Relaxed structures: FrLiHgSe2

In FrLiHgSe2, a fraction x of the Hg atoms was replaced by Zn. Every composition used one cell of 10 atoms with 2 of these sites, and the atoms and the lattice relaxed.

FrLiHgSe2 (I-4m2), relaxed in PBEsol (VASP):
{"group": "I-4m2", "cell": {"a": 4.379, "c": 14.703}, "sites": [["Fr", "2a", 0, 0, 0], ["Hg", "2d", 0, 0.5, 0.75], ["Li", "2c", 0, 0.5, 0.25], ["Se", "4e", 0, 0, 0.3554]]}

Fr2Li2ZnHgSe4 (C222), relaxed in r2SCAN (VASP):
{"group": "C222", "cell": {"a": 6.133, "b": 14.979, "c": 6.125}, "sites": [["Fr", "4k", 0.25, 0.25, 0.759], ["Hg", "2b", 0, 0.5, 0], ["Li", "2a", 0, 0, 0], ["Li", "2c", 0, 0.5, 0.5], ["Se", "8l", 0.2351, 0.0973, 0.2658], ["Zn", "2d", 0, 0, 0.5]]}

FrLiZnSe2 (I-4m2), relaxed in PBEsol (VASP):
{"group": "I-4m2", "cell": {"a": 4.182, "c": 14.651}, "sites": [["Fr", "2a", 0, 0, 0], ["Li", "2c", 0, 0.5, 0.25], ["Se", "4e", 0, 0, 0.3459], ["Zn", "2d", 0, 0.5, 0.75]]}

FrLiZnSe2 (started in I-4m2), relaxed in r2SCAN (VASP):
{"group": "F222", "cell": {"a": 5.981, "b": 5.982, "c": 14.947}, "sites": [["Fr", "4a", 0, 0, 0], ["Li", "4d", 0.25, 0.25, 0.75], ["Se", "8g", 0, 0, 0.343], ["Zn", "4c", 0.25, 0.25, 0.25]]}
